Relaxed structures from a DFT study of interstitial Ru in InAl7N8 (Cm)

They can include metastable forms and reference structures, such as a clean host or a free molecule. Learned potentials proposed many of the starting structures, and made any amorphous part.

A periodic cell (Al28In4N32Ru, net moment 2 μB), relaxed in HSE06:
65
Lattice="-5.0701 6.3149 5.4776 5.0701 6.3149 -5.4776 -5.1002 6.3149 -5.4806" pbc="T T T"
Al -0.026 11.026 -8.154
N -0.726 9.453 -7.424
Al -2.611 9.419 -7.277
Al -2.535 12.636 -7.3
N -0.619 12.621 -7.292
Al -2.647 15.812 -7.293
N -3.055 6.304 -5.47
N -3.203 9.419 -5.481
In 0.003 9.41 -5.482
N 2.097 9.439 -5.469
In -5.075 12.612 -5.475
N -2.975 12.634 -5.474
Al -0.039 12.624 -5.455
N -3.21 15.824 -5.473
Al -0.195 6.32 -5.301
N 1.75 6.343 -4.901
Al -2.531 10.989 -4.656
Al -2.561 14.27 -4.629
Al -2.635 7.878 -4.51
N -5.761 7.985 -4.463
N -5.789 10.93 -4.502
N -0.658 11.132 -4.513
N -5.746 14.297 -4.476
N -0.777 7.825 -4.406
Al 2.525 7.921 -4.417
N -5.722 17.242 -4.42
N -3.188 10.938 -2.943
Al -5.18 11.02 -2.758
Al 0.015 11.033 -2.773
N -3.177 14.301 -2.835
N -3.21 4.714 -2.667
Al -0.039 4.741 -2.69
Al -5.127 7.895 -2.712
N -3.221 7.877 -2.691
Al -0.019 7.862 -2.704
Al -5.107 14.213 -2.728
N 1.881 4.697 -2.584
N 1.877 7.914 -2.623
Al -2.372 12.717 -2.349
N -0.574 12.652 -2.064
N -5.842 9.449 -1.968
N -0.723 6.311 -1.933
Al -2.449 9.396 -1.87
N -0.594 3.133 -1.811
Al -2.502 3.153 -1.827
Al -2.612 6.3 -1.811
N -0.568 9.473 -1.82
Al -7.63 12.626 -1.822
N -5.718 12.659 -1.812
Ru -3.507 11.399 -0.944
Al -0.044 3.135 0.032
N -3.165 6.302 0.028
N -2.95 9.425 0.046
In -5.123 9.492 -0.001
Al -0.048 9.467 0.041
In -0.095 12.607 -0.039
Al -2.553 4.722 0.932
N -5.755 7.784 0.987
Al -2.518 7.859 0.955
Al -7.71 11.051 0.986
N -5.861 11.114 1.095
Al -2.476 11.016 1.165
N -3.163 4.747 2.741
Al -5.026 7.928 2.704
N -3.149 7.874 2.747

A periodic cell (Al28In4N32Ru, charge +4, net moment 2 μB), relaxed in DD-RSH-CAM:
65
Lattice="-5.0701 6.3149 5.4776 5.0701 6.3149 -5.4776 -5.1002 6.3149 -5.4806" pbc="T T T"
Al -0.169 11.222 -8.079
N -0.629 9.459 -7.546
Al -2.611 9.459 -7.313
Al -2.55 12.674 -7.282
Al -2.624 15.774 -7.339
N -0.635 12.72 -7.23
N 1.945 6.318 -5.465
N -3.136 9.459 -5.477
In 0.017 9.459 -5.493
N 2.109 9.459 -5.469
In -5.075 12.607 -5.504
N -2.984 12.621 -5.472
Al 0.008 6.305 -5.42
Al -5.102 9.459 -5.433
N -3.015 15.774 -5.314
Al -2.539 7.885 -4.566
Al -2.538 11.034 -4.566
N -0.665 7.768 -4.512
Al 2.548 7.903 -4.516
N -5.752 7.978 -4.478
N -5.752 10.94 -4.478
N -0.665 11.15 -4.512
Al -2.368 14.049 -4.515
N -5.719 14.332 -4.442
N -5.72 17.216 -4.442
Ru -4.28 15.775 -3.897
N -3.238 4.648 -2.774
N -3.227 7.866 -2.767
Al -0.041 7.859 -2.764
N -3.227 11.052 -2.767
Al -0.041 11.059 -2.764
N -3.238 14.27 -2.774
Al 0.025 4.739 -2.682
N 1.947 4.759 -2.684
Al -5.128 7.923 -2.745
N 1.871 7.882 -2.704
Al -5.128 10.995 -2.745
Al -5.24 14.011 -2.601
N -0.732 6.299 -1.968
Al -2.616 9.459 -2.019
N -0.732 12.619 -1.969
N -5.802 9.459 -1.939
N -0.702 9.459 -1.946
Al -2.429 3.144 -1.754
N -0.55 3.144 -1.809
Al -2.602 6.341 -1.827
N -5.705 12.513 -1.752
Al -7.62 12.559 -1.804
Al -2.601 12.578 -1.828
Al -0.917 9.459 -0.154
N -3.126 6.285 0.014
In -5.032 9.459 -0.022
N -2.827 9.459 -0.028
In -10.145 12.626 -0.026
N -8.054 12.612 0.006
Al -5.062 6.299 0.057
Al -2.521 4.7 0.962
N -5.61 7.778 1.034
Al -2.61 7.811 1.001
N -5.61 11.141 1.034
Al -2.61 11.108 1.001
Al -7.439 11.184 0.963
N -3.198 4.722 2.773
N -3.123 7.844 2.794
Al -5.045 7.864 2.796

A periodic cell (Al28In4N32Ru, charge +3, net moment 1 μB), relaxed in DD-RSH-CAM:
65
Lattice="-5.0701 6.3149 5.4776 5.0701 6.3149 -5.4776 -5.1002 6.3149 -5.4806" pbc="T T T"
Al -0.155 11.225 -8.101
N -0.642 9.459 -7.541
Al -2.613 9.459 -7.319
Al -2.551 12.671 -7.285
Al -2.629 15.774 -7.285
N -0.635 12.718 -7.239
N 1.941 6.324 -5.47
N -3.134 9.459 -5.478
In 0.019 9.459 -5.5
N 2.112 9.459 -5.474
In -5.073 12.614 -5.507
N -2.98 12.624 -5.473
Al 0.004 6.304 -5.424
Al -5.1 9.459 -5.438
N -2.963 15.774 -5.34
Al -2.538 7.877 -4.565
Al -2.538 11.041 -4.565
Al -2.396 14.112 -4.555
N -0.663 7.771 -4.513
Al 2.549 7.904 -4.516
N -5.749 7.979 -4.484
N -5.749 10.939 -4.484
N -0.663 11.147 -4.513
N -5.754 14.307 -4.45
N -5.754 17.241 -4.45
Ru -4.332 15.774 -3.814
N -3.213 4.668 -2.764
N -3.223 7.868 -2.766
Al -0.035 7.86 -2.765
N -3.223 11.051 -2.766
Al -0.035 11.058 -2.765
N -3.213 14.25 -2.764
Al 0.015 4.744 -2.694
N 1.935 4.758 -2.688
Al -5.125 7.925 -2.748
N 1.877 7.885 -2.707
Al -5.125 10.993 -2.748
Al -5.225 14.008 -2.623
N -0.727 6.304 -1.971
Al -2.612 9.459 -2.005
N -0.727 12.614 -1.971
N -5.793 9.459 -1.948
N -0.697 9.459 -1.947
Al -2.431 3.144 -1.768
N -0.548 3.144 -1.813
Al -2.601 6.321 -1.843
N -5.705 12.516 -1.761
Al -7.622 12.562 -1.807
Al -2.601 12.597 -1.843
Al -0.88 9.459 -0.143
N -3.129 6.279 0.008
In -5.042 9.459 -0.02
N -2.825 9.459 -0.03
In -10.143 12.619 -0.03
N -8.05 12.61 0.005
Al -5.066 6.3 0.053
Al -7.466 11.121 0.923
Al -2.521 4.699 0.962
N -5.617 7.771 1.027
Al -2.604 7.808 0.993
N -5.617 11.148 1.026
Al -2.604 11.111 0.993
N -3.193 4.719 2.771
N -3.135 7.845 2.79
Al -5.054 7.86 2.783

A periodic cell (Al28In4N32Ru, charge +2), relaxed in DD-RSH-CAM:
65
Lattice="-5.0701 6.3149 5.4776 5.0701 6.3149 -5.4776 -5.1002 6.3149 -5.4806" pbc="T T T"
Al -0.138 11.218 -8.105
N -0.67 9.459 -7.526
Al -2.613 9.459 -7.32
Al -2.55 12.672 -7.285
Al -2.62 15.774 -7.278
N -0.634 12.715 -7.241
N 1.934 6.327 -5.472
N -3.138 9.459 -5.475
In 0.017 9.459 -5.508
N 2.112 9.459 -5.482
In -5.068 12.625 -5.502
N -2.973 12.63 -5.47
Al 0 6.305 -5.424
Al -5.104 9.459 -5.445
N -2.884 15.774 -5.395
Al -2.538 7.872 -4.562
Al -2.537 11.046 -4.562
Al -2.408 14.153 -4.559
N -0.663 7.776 -4.508
Al 2.551 7.903 -4.525
N -5.745 7.98 -4.49
N -5.745 10.938 -4.49
N -0.662 11.142 -4.508
N -5.793 14.275 -4.44
N -5.792 17.273 -4.44
Ru -4.376 15.774 -3.8
N -3.198 4.691 -2.756
Al -5.117 7.922 -2.753
N -3.215 7.869 -2.763
Al -0.03 7.863 -2.76
Al -5.117 10.996 -2.753
N -3.215 11.049 -2.763
Al -0.03 11.055 -2.76
N -3.197 14.227 -2.756
Al 0.008 4.747 -2.693
N 1.921 4.76 -2.681
N 1.882 7.884 -2.719
Al -5.209 14.015 -2.627
N -0.721 6.31 -1.967
N -5.775 9.459 -1.967
Al -2.607 9.459 -1.985
N -0.721 12.608 -1.967
N -0.691 9.459 -1.931
Al -2.454 3.144 -1.794
N -0.56 3.144 -1.816
Al -2.599 6.31 -1.848
N -5.704 12.518 -1.764
Al -7.62 12.562 -1.808
Al -2.599 12.608 -1.848
Al -0.845 9.459 -0.112
N -3.136 6.276 0.005
In -5.072 9.459 -0.02
N -2.83 9.459 -0.027
In -10.138 12.608 -0.024
N -8.043 12.603 0.008
Al -5.07 6.299 0.054
Al -7.478 11.08 0.919
Al -2.519 4.701 0.953
N -5.615 7.762 1.031
Al -2.609 7.807 0.995
Al -2.608 11.111 0.995
N -5.615 11.157 1.03
N -3.188 4.72 2.759
N -3.149 7.843 2.797
Al -5.062 7.857 2.785

A periodic cell (Al28In4N32Ru, charge +1, net moment 1 μB), relaxed in DD-RSH-CAM:
65
Lattice="-5.0701 6.3149 5.4776 5.0701 6.3149 -5.4776 -5.1002 6.3149 -5.4806" pbc="T T T"
Al -0.152 11.114 -8.099
N -0.774 9.459 -7.392
Al -2.654 9.459 -7.271
Al -2.54 12.66 -7.291
N -0.623 12.676 -7.258
N 1.924 6.334 -5.478
In 0.011 9.459 -5.46
N 2.112 9.459 -5.484
N -2.969 12.63 -5.473
In -5.069 12.653 -5.482
N -2.617 15.774 -5.5
In -5.07 18.895 -5.482
Al 0 6.322 -5.434
Al -5.125 9.459 -5.433
N -3.182 9.459 -5.434
Al 0 12.596 -5.434
Al -2.542 7.869 -4.554
Al -2.542 11.049 -4.553
Al -2.383 14.159 -4.575
N -0.669 7.77 -4.482
Al 2.55 7.894 -4.536
N -5.751 7.967 -4.498
N -5.751 10.951 -4.498
N -0.669 11.149 -4.482
N -5.848 14.268 -4.426
N -5.847 17.28 -4.426
Ru -4.298 15.774 -3.946
N -3.179 4.697 -2.751
Al -5.098 7.888 -2.77
N -3.206 7.857 -2.762
Al -5.098 11.03 -2.769
N -3.206 11.062 -2.762
N -3.179 14.221 -2.752
Al 0.001 4.754 -2.681
N 1.899 4.758 -2.666
Al -0.03 7.866 -2.742
N 1.892 7.881 -2.731
Al -0.03 11.052 -2.742
Al -5.223 14.119 -2.621
N -5.702 9.459 -2.04
Al -2.633 9.459 -1.976
Al -2.597 6.298 -1.851
N -0.716 6.317 -1.947
Al -7.613 9.459 -1.861
N -0.709 9.459 -1.921
Al -2.597 12.62 -1.851
N -0.716 12.601 -1.948
Al -2.471 3.144 -1.811
N -0.569 3.144 -1.812
Al -7.61 12.573 -1.813
N -5.693 12.557 -1.78
Al -0.881 9.459 -0.092
N -3.146 6.27 0
In -5.16 9.459 -0.037
N -2.867 9.459 -0.029
N -8.039 12.603 0.004
Al -2.52 4.71 0.941
Al -7.454 11.074 0.903
N -5.588 7.737 1.038
Al -2.647 7.811 0.999
Al -2.647 11.107 0.999
N -5.588 11.182 1.038
N -3.178 4.723 2.747
Al -5.069 7.85 2.797
N -3.171 7.846 2.812

A periodic cell (Al28In4N32Ru), relaxed in DD-RSH-CAM:
65
Lattice="-5.0701 6.3149 5.4776 5.0701 6.3149 -5.4776 -5.1002 6.3149 -5.4806" pbc="T T T"
Al -0.039 11.02 -8.161
N -0.714 9.435 -7.43
Al -2.599 9.408 -7.282
Al -2.547 12.635 -7.298
N -0.629 12.609 -7.293
Al -2.657 15.806 -7.288
N -3.202 9.409 -5.492
In 0.002 9.408 -5.481
N 2.096 9.443 -5.466
In -5.079 12.62 -5.469
N -2.973 12.637 -5.472
Al -0.036 12.63 -5.461
N -3.217 15.824 -5.465
Al -0.186 6.319 -5.181
N 1.67 6.335 -4.797
Al -2.531 10.984 -4.673
Al -2.543 14.269 -4.628
Al -2.639 7.884 -4.506
N -5.773 7.976 -4.469
N -5.79 10.923 -4.514
N -0.653 11.139 -4.516
N -5.749 14.312 -4.473
N -0.795 7.847 -4.381
Al 2.505 7.909 -4.415
N -5.75 17.263 -4.423
N -3.186 10.911 -2.975
Al -5.164 10.941 -2.783
Al 0.03 11.035 -2.778
N -3.15 14.27 -2.832
N -3.22 4.707 -2.664
Al -0.032 4.73 -2.674
Al -5.144 7.873 -2.718
N -3.236 7.877 -2.691
Al -0.024 7.869 -2.689
Al -5.072 14.21 -2.733
N 1.884 4.679 -2.564
N 1.865 7.922 -2.609
Al -2.372 12.652 -2.371
N -0.582 12.637 -2.064
N -5.871 9.412 -1.981
N -0.724 6.308 -1.931
Al -2.479 9.431 -1.904
Al -2.497 3.139 -1.826
N -0.59 3.116 -1.81
Al -2.614 6.3 -1.817
N -0.583 9.488 -1.821
Al -7.563 12.614 -1.82
N -5.579 12.624 -1.784
Ru -3.639 11.465 -0.99
Al -0.047 3.124 0.026
N -3.157 6.335 0.024
In -5.116 9.516 -0.031
Al -0.063 9.486 0.043
N -2.925 9.553 -0.002
N -8.092 12.617 0
In -0.067 12.61 -0.044
Al -2.549 4.732 0.926
Al -2.514 7.92 0.927
N -5.73 7.798 0.976
Al -7.709 11.042 0.994
N -5.873 11.089 1.122
Al -2.521 11.07 1.168
N -3.143 4.756 2.744
Al -5.018 7.911 2.702
N -3.122 7.863 2.734

A periodic cell (Al28In4N32Ru, charge -1, net moment 1 μB), relaxed in DD-RSH-CAM:
65
Lattice="-5.0701 6.3149 5.4776 5.0701 6.3149 -5.4776 -5.1002 6.3149 -5.4806" pbc="T T T"
N -0.998 11.126 -9.637
Al -0.044 11.07 -8.099
N -0.711 9.473 -7.369
Al -2.495 12.647 -7.286
N -0.584 12.682 -7.254
Al -2.619 9.474 -7.246
N 1.886 6.351 -5.493
N 2.136 9.472 -5.48
Al -0.027 12.639 -5.461
N -2.958 12.681 -5.45
In -5.066 12.869 -5.479
In -5.068 18.693 -5.497
N -2.949 6.292 -5.442
Al -0.024 6.327 -5.442
Al -5.093 9.472 -5.446
N -3.144 9.48 -5.417
In 0.026 9.48 -5.409
N -5.675 7.928 -4.564
Al 2.624 7.872 -4.596
N -5.679 11.01 -4.557
N -0.661 7.761 -4.502
Al -2.535 7.885 -4.525
Al -2.546 11.08 -4.532
N -0.675 11.209 -4.531
Al -2.439 14.222 -4.506
N -6.074 14.103 -4.153
N 1.996 7.831 -2.814
Al -5.062 7.867 -2.809
Al 0.013 7.88 -2.768
Al -5.071 11.077 -2.801
Al -0.011 11.126 -2.804
N -3.185 4.732 -2.719
N -3.188 7.883 -2.733
N -3.195 11.075 -2.737
N -3.197 14.231 -2.727
Al -0.039 4.77 -2.623
N 1.825 4.759 -2.57
Al -5.12 14.188 -2.612
N -0.751 9.503 -2.217
N -5.627 9.468 -2.083
Al -7.48 9.442 -1.979
N -0.743 12.637 -1.953
N -0.725 6.355 -1.936
Al -2.554 9.48 -1.899
Al -2.522 3.164 -1.832
N -0.624 3.171 -1.797
Al -2.598 6.333 -1.831
Al -7.569 12.609 -1.799
N -5.656 12.579 -1.762
Al -2.608 12.63 -1.839
Ru 0.693 9.642 -0.817
N -3.188 6.275 -0.012
N -7.61 9.488 0.017
In -5.172 9.486 -0.044
N -2.872 9.467 0.073
Al -0.93 9.446 0.59
Al -2.45 4.751 0.89
Al -7.5 11.068 0.98
N -5.584 7.772 1.059
Al -2.792 7.752 1.081
N -5.582 11.193 1.072
Al -2.779 11.185 1.076
N -3.082 4.784 2.675
Al -5.116 7.891 2.846
N -3.249 7.873 2.91

A periodic cell (Al28In4N32Ru, charge -2), relaxed in DD-RSH-CAM:
65
Lattice="-5.0701 6.3149 5.4776 5.0701 6.3149 -5.4776 -5.1002 6.3149 -5.4806" pbc="T T T"
N -1.027 11.112 -9.613
Al -0.049 11.058 -8.097
N -0.709 9.472 -7.339
Al -2.493 12.639 -7.285
Al -2.618 9.473 -7.236
N -0.582 12.676 -7.249
N 1.879 6.345 -5.493
N 2.144 9.468 -5.475
In -5.054 12.933 -5.486
In -5.05 18.604 -5.523
N -2.928 6.312 -5.444
Al -0.032 6.327 -5.434
Al -5.094 9.469 -5.444
N -3.141 9.483 -5.407
In 0.032 9.486 -5.378
N -2.948 12.673 -5.447
N -5.666 7.901 -4.584
Al 2.634 7.856 -4.598
N -5.671 11.027 -4.575
N -0.648 7.76 -4.489
Al -2.522 7.887 -4.517
Al -2.535 11.08 -4.52
N -0.663 11.22 -4.511
Al -2.429 14.221 -4.516
N -6.096 14.116 -4.136
N 2.005 7.819 -2.815
Al -5.065 7.853 -2.827
Al -5.08 11.084 -2.815
N -3.19 4.728 -2.722
N -3.199 7.874 -2.737
Al 0.005 7.909 -2.73
N -3.212 11.085 -2.739
Al -0.036 11.101 -2.741
N -3.204 14.237 -2.732
Al -0.05 4.777 -2.621
N 1.815 4.753 -2.561
Al -5.128 14.198 -2.608
N -0.802 9.494 -2.269
N -5.617 9.463 -2.109
Al -7.471 9.427 -1.979
N -0.769 12.659 -1.956
N -0.731 6.357 -1.93
Al -2.568 9.481 -1.908
Al -2.525 3.165 -1.833
N -0.629 3.175 -1.796
Al -2.599 6.331 -1.835
Al -7.569 12.609 -1.797
N -5.654 12.583 -1.761
Al -2.62 12.635 -1.839
Ru 0.737 9.712 -0.835
In -5.192 9.493 -0.054
Al -5.09 6.323 0.025
N -3.184 6.277 -0.012
N -7.535 9.465 0.001
N -2.882 9.467 0.062
Al -0.899 9.447 0.548
Al -2.442 4.757 0.893
Al -7.539 11.045 0.943
N -5.561 7.774 1.061
Al -2.805 7.768 1.081
N -5.584 11.197 1.077
Al -2.793 11.169 1.077
N -3.067 4.781 2.681
Al -5.119 7.892 2.852
N -3.254 7.878 2.917

A periodic cell (Al28In4N32Ru, charge -3, net moment 1 μB), relaxed in DD-RSH-CAM:
65
Lattice="-5.0701 6.3149 5.4776 5.0701 6.3149 -5.4776 -5.1002 6.3149 -5.4806" pbc="T T T"
N -1.095 11.138 -9.572
Al -0.06 11.061 -8.099
N -0.703 9.476 -7.322
Al -2.483 12.639 -7.284
Al -2.618 9.476 -7.228
N -0.571 12.679 -7.247
In -5 13.109 -5.553
N 1.862 6.356 -5.502
N 2.171 9.475 -5.485
In -5.012 18.515 -5.544
N -2.856 6.337 -5.441
Al -0.053 6.336 -5.434
Al -5.081 9.481 -5.448
N -3.125 9.48 -5.399
In 0.063 9.483 -5.363
N -2.875 12.637 -5.44
Al -0.036 12.623 -5.442
Al 2.664 7.85 -4.62
N -5.637 7.888 -4.612
N -5.637 11.069 -4.612
N -0.623 7.771 -4.468
Al -2.498 7.894 -4.504
Al -2.513 11.069 -4.508
N -0.636 11.199 -4.479
Al -2.432 14.208 -4.528
N -6.156 14.128 -4.101
N 2.041 7.818 -2.842
Al -5.074 7.856 -2.844
Al -5.08 11.096 -2.845
N -3.204 4.721 -2.731
N -3.208 7.881 -2.734
Al 0.023 7.894 -2.691
N -3.213 11.076 -2.735
Al -0.002 11.086 -2.698
N -3.208 14.236 -2.738
Al -0.069 4.768 -2.615
Al -5.134 14.204 -2.616
N 1.791 4.755 -2.538
N -0.803 9.486 -2.259
N -5.635 9.474 -2.133
N -0.773 6.324 -1.959
Al -7.502 9.448 -1.986
N -0.788 12.655 -1.967
Al -2.568 9.48 -1.902
Al -2.525 3.164 -1.844
N -0.634 3.166 -1.802
Al -2.616 6.327 -1.84
Al -7.558 12.617 -1.801
N -5.643 12.587 -1.77
Al -2.628 12.629 -1.84
Ru 0.696 9.564 -0.759
In -5.206 9.486 -0.078
N -3.2 6.278 -0.021
N -7.524 9.459 -0.003
N -2.918 9.474 0.064
Al -0.99 9.475 0.599
Al -2.402 4.78 0.866
Al -7.551 11.047 0.928
N -5.541 7.776 1.062
Al -2.85 7.763 1.089
N -5.561 11.184 1.066
Al -2.853 11.19 1.09
N -3.039 4.794 2.65
Al -5.132 7.883 2.862
N -3.272 7.88 2.936

A periodic cell (Al28In4N32Ru, charge -4), relaxed in DD-RSH-CAM:
65
Lattice="-5.0701 6.3149 5.4776 5.0701 6.3149 -5.4776 -5.1002 6.3149 -5.4806" pbc="T T T"
N -1.504 11.921 -9.149
Al -0.228 11.198 -7.997
Al -2.456 12.534 -7.484
Al -2.595 15.694 -7.456
N -0.904 9.457 -7.425
Al -2.758 9.46 -7.292
Al 2.561 9.381 -7.119
N -0.567 12.853 -7.032
N -3.044 15.599 -5.678
In 0.105 9.509 -5.556
N -2.983 12.575 -5.515
Al -5.109 9.415 -5.433
N -3.182 9.493 -5.43
N 2.198 9.253 -5.27
In -5.053 18.414 -5.259
N -0.679 7.804 -4.561
Al -2.564 7.914 -4.577
Al -2.522 11.043 -4.557
Al -2.525 14.153 -4.565
N -5.759 14.331 -4.591
Al 2.731 7.59 -4.471
N -5.568 7.9 -4.54
N -5.742 10.941 -4.541
N -0.64 11.133 -4.446
Ru -3.542 16.421 -3.663
Al -0.268 4.664 -2.768
Al -0.046 7.79 -2.832
N 1.859 7.785 -2.759
Al -5.074 7.869 -2.765
Al -5.088 11.047 -2.812
N -3.178 10.995 -2.752
Al -5.142 14.312 -2.829
N -3.174 7.885 -2.717
Al -0.023 11.037 -2.677
N -3.239 14.141 -2.722
N 1.558 4.641 -2.609
N -5.771 9.484 -2.07
N -0.856 6.27 -2.022
Al -7.604 12.675 -1.99
N -5.69 12.653 -1.986
N -0.602 9.364 -1.942
Al -2.592 12.585 -1.85
N -0.725 12.587 -1.912
N -0.636 3.079 -1.753
Al -2.492 9.443 -1.843
N -3.566 4.629 -1.746
Al -2.734 6.263 -1.738
N -7.968 12.819 -0.234
In 0.022 6.299 -0.116
In -5.123 9.375 -0.092
Al 0.097 9.459 -0.123
N -3.254 12.625 -0.105
Al -5.104 12.728 -0.141
N -2.985 9.512 -0.008
Al -5.044 6.333 0.16
N -3.115 6.376 0.175
Al -7.38 11.307 0.557
N -5.566 11.203 0.818
Al -2.521 4.667 0.918
Al -2.523 7.961 0.949
Al -2.876 11.123 1.042
N -5.737 7.794 1.097
N -3.168 4.72 2.725
N -3.228 7.903 2.704
Al -5.13 7.832 2.835

A periodic cell (Al28In4N32Ru, net moment 2 μB), relaxed in DD-RSH-CAM:
65
Lattice="-5.0701 6.3149 5.4776 5.0701 6.3149 -5.4776 -5.1002 6.3149 -5.4806" pbc="T T T"
Al -0.028 11.025 -8.158
N -0.726 9.453 -7.428
Al -2.611 9.419 -7.279
Al -2.535 12.635 -7.299
N -0.619 12.622 -7.293
Al -2.643 15.812 -7.292
N -3.05 6.304 -5.47
N -3.201 9.418 -5.481
In 0 9.413 -5.482
N 2.096 9.438 -5.468
In -5.079 12.614 -5.477
N -2.976 12.633 -5.475
Al -0.041 12.623 -5.453
N -3.207 15.822 -5.472
Al -0.19 6.322 -5.294
N 1.75 6.342 -4.893
Al -2.534 10.99 -4.654
Al -2.561 14.266 -4.628
Al -2.631 7.877 -4.51
N -5.764 7.989 -4.46
N -5.791 10.928 -4.505
N -0.661 11.135 -4.51
N -5.747 14.3 -4.475
N -0.775 7.823 -4.405
Al 2.523 7.919 -4.417
N -5.727 17.242 -4.421
N -3.19 10.938 -2.943
Al -5.18 11.021 -2.765
Al 0.016 11.034 -2.773
N -3.175 14.294 -2.835
N -3.211 4.713 -2.67
Al -0.039 4.741 -2.69
Al -5.127 7.898 -2.713
N -3.22 7.877 -2.692
Al -0.019 7.863 -2.704
Al -5.109 14.214 -2.73
N 1.882 4.695 -2.584
N 1.879 7.916 -2.622
Al -2.369 12.713 -2.351
N -0.574 12.65 -2.064
N -5.835 9.455 -1.966
N -0.723 6.311 -1.937
Al -2.452 9.397 -1.869
N -0.595 3.132 -1.812
Al -2.502 3.151 -1.827
Al -2.612 6.299 -1.813
N -0.572 9.473 -1.819
Al -7.627 12.627 -1.823
N -5.716 12.659 -1.814
Ru -3.51 11.408 -0.946
Al -0.045 3.134 0.033
N -3.164 6.302 0.028
N -2.951 9.426 0.045
In -5.122 9.489 0.004
Al -0.049 9.469 0.043
In -0.093 12.609 -0.036
Al -2.553 4.72 0.931
N -5.757 7.78 0.99
Al -2.518 7.861 0.955
Al -7.704 11.052 0.985
N -5.857 11.116 1.093
Al -2.481 11.018 1.164
N -3.162 4.746 2.741
Al -5.027 7.924 2.705
N -3.15 7.874 2.747

A periodic cell (Al28In4N32Ru, charge +1, atomic moments summing to 0.9 μB), relaxed in r2SCAN:
65
Lattice="-5.0701 6.3149 5.4776 5.0701 6.3149 -5.4776 -5.1002 6.3149 -5.4806" pbc="T T T"
Al -0.015 11.009 -8.153
N -0.733 9.442 -7.427
Al 2.545 9.416 -7.293
Al -2.612 9.459 -7.328
Al -2.483 12.617 -7.289
N -0.582 12.617 -7.288
Al -2.613 15.774 -7.328
In 0.02 9.419 -5.48
N 2.122 9.448 -5.473
N -3.161 9.487 -5.481
In -5.071 12.616 -5.457
N -2.968 12.617 -5.483
N -3.161 15.746 -5.481
Al -5.084 9.479 -5.437
Al -0.039 12.617 -5.431
Al -5.084 15.755 -5.437
Al 2.702 7.918 -4.574
Al -2.668 7.946 -4.479
N -5.758 10.924 -4.483
Al -2.537 11.046 -4.54
N -0.669 11.125 -4.497
Al -2.537 14.187 -4.539
N -5.757 14.309 -4.483
N -0.769 7.809 -4.416
N -5.601 8.025 -4.436
N -5.601 17.208 -4.436
Ru 0.804 6.301 -3.968
Al -0.014 11.042 -2.769
N -3.188 4.69 -2.664
N 1.91 4.745 -2.745
Al -5.085 7.91 -2.677
N -3.188 7.914 -2.665
N 1.909 7.858 -2.745
Al -5.113 11.025 -2.743
N -3.195 11.037 -2.735
Al -5.113 14.209 -2.743
N -3.195 14.196 -2.735
Al -0.131 4.65 -2.613
Al -0.13 7.953 -2.613
Al -7.721 12.616 -1.98
N -0.624 12.616 -2.046
N -0.767 6.302 -1.907
N -5.803 9.476 -1.949
N -5.797 12.617 -1.935
Al -2.533 12.616 -1.869
N -0.608 3.083 -1.777
Al -2.644 6.302 -1.788
Al -2.525 9.502 -1.815
N -0.608 9.52 -1.777
Al -5.956 12.616 -0.103
N -3.171 6.302 0.047
In -5.049 9.499 -0.002
N -2.948 9.47 0.005
N -7.952 12.616 -0.033
N -2.594 12.617 -0.03
In -0.068 12.616 -0.041
Al -2.53 4.715 0.926
Al -2.53 7.888 0.927
Al -2.368 11.001 0.904
N -5.739 7.794 0.981
Al -7.739 10.971 0.999
N -5.84 11.108 1.062
N -3.193 4.698 2.718
Al -5.083 7.876 2.71
N -3.193 7.905 2.718

A periodic cell (Al28In4N32Ru, charge -1, atomic moments summing to 0.9 μB), relaxed in r2SCAN:
65
Lattice="-5.0701 6.3149 5.4776 5.0701 6.3149 -5.4776 -5.1002 6.3149 -5.4806" pbc="T T T"
Al -0.057 11.018 -8.094
N -0.74 9.428 -7.418
Al -2.612 9.454 -7.311
Al -2.537 12.624 -7.314
N -0.641 12.614 -7.273
Al -2.625 15.788 -7.319
N 2.55 6.307 -5.47
In 0.027 9.201 -5.481
Al -5.111 9.461 -5.465
N -3.204 9.515 -5.495
N -2.94 12.632 -5.481
N -3.204 15.753 -5.499
N -2.894 6.323 -5.406
N 2.136 9.421 -5.449
In -5.053 12.622 -5.401
Al -5.113 15.779 -5.446
Al -0.956 6.343 -4.862
Al -2.459 11.032 -4.595
N -0.587 11.083 -4.567
Al -2.456 14.239 -4.604
Al 2.652 7.883 -4.5
N -5.764 10.888 -4.531
N -5.748 14.344 -4.5
N -5.594 8.013 -4.417
Al -2.826 8.037 -4.398
N -5.6 17.226 -4.402
N -1.008 8.009 -4.134
Al -5.088 10.967 -2.806
N -3.095 11.001 -2.809
Al 0.016 11.021 -2.808
Al -5.06 14.224 -2.769
N -3.088 14.281 -2.821
N 1.9 4.742 -2.718
N 1.887 7.871 -2.728
N -3.263 4.717 -2.565
Al -0.023 4.719 -2.615
Al -5.13 7.889 -2.627
N -3.265 7.912 -2.563
Al -0.031 7.916 -2.605
N -5.832 12.6 -2.232
N -0.543 12.635 -2.1
N -5.834 9.458 -1.962
Al -2.399 12.665 -1.994
N -0.696 6.316 -1.886
Al -7.638 12.623 -1.894
Al -2.477 3.146 -1.81
N -0.568 3.103 -1.776
Al -2.602 6.314 -1.76
Al -2.482 9.49 -1.799
N -0.569 9.528 -1.762
Ru -4.398 12.422 -0.799
In -0.081 12.615 -0.057
Al -5.074 6.315 0.031
N -2.922 9.492 0.037
In -5.049 9.751 -0.023
N -3.129 6.308 0.066
Al -2.534 4.71 0.95
N -5.655 7.868 0.904
Al -2.521 7.9 0.958
Al -2.42 11.037 0.983
Al -7.883 10.919 1.075
N -6.074 10.969 1.34
N -3.179 4.716 2.746
Al -5.045 7.928 2.661
N -3.172 7.903 2.75
